Relaxed structures: Ru6Al5P

In Ru6Al5P, every Al atom was replaced by Ga, In or Sn. Each began in the structure of Ru6Al5P, and the atoms and the lattice relaxed within its symmetry.

Ru6Al5P (Immm), relaxed in PBEsol:
{"group": "Immm", "cell": {"a": 4.17, "b": 5.933, "c": 12.519}, "sites": [["Al", "2b", 0, 0.5, 0.5], ["Al", "4i", 0, 0, 0.1649], ["Al", "4j", 0, 0.5, 0.1772], ["P", "2c", 0, 0, 0.5], ["Ru", "4g", 0, 0.2681, 0], ["Ru", "8l", 0, 0.2421, 0.3399]]}

Ru6Al5P (Immm), relaxed in HSEsol:
{"group": "Immm", "cell": {"a": 4.142, "b": 5.88, "c": 12.428}, "sites": [["Al", "2b", 0, 0.5, 0.5], ["Al", "4i", 0, 0, 0.1648], ["Al", "4j", 0, 0.5, 0.1764], ["P", "2c", 0, 0, 0.5], ["Ru", "4g", 0, 0.2669, 0], ["Ru", "8l", 0, 0.2425, 0.3395]]}

Ru6Al5P (Immm), relaxed in HSE06:
{"group": "Immm", "cell": {"a": 4.167, "b": 5.912, "c": 12.5}, "sites": [["Al", "2b", 0, 0.5, 0.5], ["Al", "4i", 0, 0, 0.1648], ["Al", "4j", 0, 0.5, 0.1766], ["P", "2c", 0, 0, 0.5], ["Ru", "4g", 0, 0.2669, 0], ["Ru", "8l", 0, 0.2425, 0.3396]]}

Ru6Ga5P (Immm), relaxed in PBEsol:
{"group": "Immm", "cell": {"a": 4.185, "b": 5.981, "c": 12.597}, "sites": [["Ga", "2b", 0, 0.5, 0.5], ["Ga", "4i", 0, 0, 0.1645], ["Ga", "4j", 0, 0.5, 0.1768], ["P", "2c", 0, 0, 0.5], ["Ru", "4g", 0, 0.27, 0], ["Ru", "8l", 0, 0.2422, 0.3409]]}

Ru6Ga5P (Immm), relaxed in HSE06:
{"group": "Immm", "cell": {"a": 4.187, "b": 5.972, "c": 12.597}, "sites": [["Ga", "2b", 0, 0.5, 0.5], ["Ga", "4i", 0, 0, 0.1644], ["Ga", "4j", 0, 0.5, 0.177], ["P", "2c", 0, 0, 0.5], ["Ru", "4g", 0, 0.2698, 0], ["Ru", "8l", 0, 0.2412, 0.3414]]}

Ru6In5P (Immm), relaxed in r2SCAN:
{"group": "Immm", "cell": {"a": 4.444, "b": 6.392, "c": 13.315}, "sites": [["In", "2b", 0, 0.5, 0.5], ["In", "4i", 0, 0, 0.1618], ["In", "4j", 0, 0.5, 0.1824], ["P", "2c", 0, 0, 0.5], ["Ru", "4g", 0, 0.2879, 0], ["Ru", "8l", 0, 0.23, 0.3483]]}

Ru6In5P (Immm), relaxed in PBEsol:
{"group": "Immm", "cell": {"a": 4.416, "b": 6.375, "c": 13.247}, "sites": [["In", "2b", 0, 0.5, 0.5], ["In", "4i", 0, 0, 0.1617], ["In", "4j", 0, 0.5, 0.1828], ["P", "2c", 0, 0, 0.5], ["Ru", "4g", 0, 0.289, 0], ["Ru", "8l", 0, 0.2297, 0.3486]]}

Ru6In5P (Immm), relaxed in HSE06:
{"group": "Immm", "cell": {"a": 4.439, "b": 6.354, "c": 13.234}, "sites": [["In", "2b", 0, 0.5, 0.5], ["In", "4i", 0, 0, 0.1623], ["In", "4j", 0, 0.5, 0.1808], ["P", "2c", 0, 0, 0.5], ["Ru", "4g", 0, 0.2835, 0], ["Ru", "8l", 0, 0.2294, 0.348]]}

Ru6Sn5P (Immm), unstable to distortion according to a learned potential, relaxed in PBEsol:
{"group": "Immm", "cell": {"a": 4.471, "b": 6.312, "c": 13.373}, "sites": [["P", "2c", 0, 0, 0.5], ["Ru", "4g", 0, 0.2652, 0], ["Ru", "8l", 0, 0.2401, 0.3409], ["Sn", "2b", 0, 0.5, 0.5], ["Sn", "4i", 0, 0, 0.165], ["Sn", "4j", 0, 0.5, 0.1703]]}

Ru6Sn5P (Immm), unstable to distortion according to a learned potential, relaxed in HSEsol:
{"group": "Immm", "cell": {"a": 4.427, "b": 6.277, "c": 13.245}, "sites": [["P", "2c", 0, 0, 0.5], ["Ru", "4g", 0, 0.2617, 0], ["Ru", "8l", 0, 0.2428, 0.3381], ["Sn", "2b", 0, 0.5, 0.5], ["Sn", "4i", 0, 0, 0.1656], ["Sn", "4j", 0, 0.5, 0.1682]]}

Ru6Sn5P (Immm), unstable to distortion according to a learned potential, relaxed in HSE06:
{"group": "Immm", "cell": {"a": 4.463, "b": 6.325, "c": 13.334}, "sites": [["P", "2c", 0, 0, 0.5], ["Ru", "4g", 0, 0.2618, 0], ["Ru", "8l", 0, 0.2426, 0.3381], ["Sn", "2b", 0, 0.5, 0.5], ["Sn", "4i", 0, 0, 0.1655], ["Sn", "4j", 0, 0.5, 0.1682]]}

Ru6In5P (Immm), held on the lattice of Ru6Al5P, relaxed in r2SCAN:
{"group": "Immm", "cell": {"a": 4.181, "b": 5.941, "c": 12.552}, "sites": [["In", "2b", 0, 0.5, 0.5], ["In", "4i", 0, 0, 0.1635], ["In", "4j", 0, 0.5, 0.1792], ["P", "2c", 0, 0, 0.5], ["Ru", "4g", 0, 0.2778, 0], ["Ru", "8l", 0, 0.2347, 0.3445]]}

Ru6In5P (Immm), held on the lattice of Ru6Al5P, relaxed in PBEsol:
{"group": "Immm", "cell": {"a": 4.17, "b": 5.933, "c": 12.519}, "sites": [["In", "2b", 0, 0.5, 0.5], ["In", "4i", 0, 0, 0.1635], ["In", "4j", 0, 0.5, 0.1795], ["P", "2c", 0, 0, 0.5], ["Ru", "4g", 0, 0.2783, 0], ["Ru", "8l", 0, 0.2344, 0.3447]]}

Ru6In5P (Immm), held on the lattice of Ru6Al5P, relaxed in HSE06:
{"group": "Immm", "cell": {"a": 4.166, "b": 5.913, "c": 12.5}, "sites": [["In", "2b", 0, 0.5, 0.5], ["In", "4i", 0, 0, 0.1637], ["In", "4j", 0, 0.5, 0.1789], ["P", "2c", 0, 0, 0.5], ["Ru", "4g", 0, 0.2768, 0], ["Ru", "8l", 0, 0.2346, 0.3446]]}
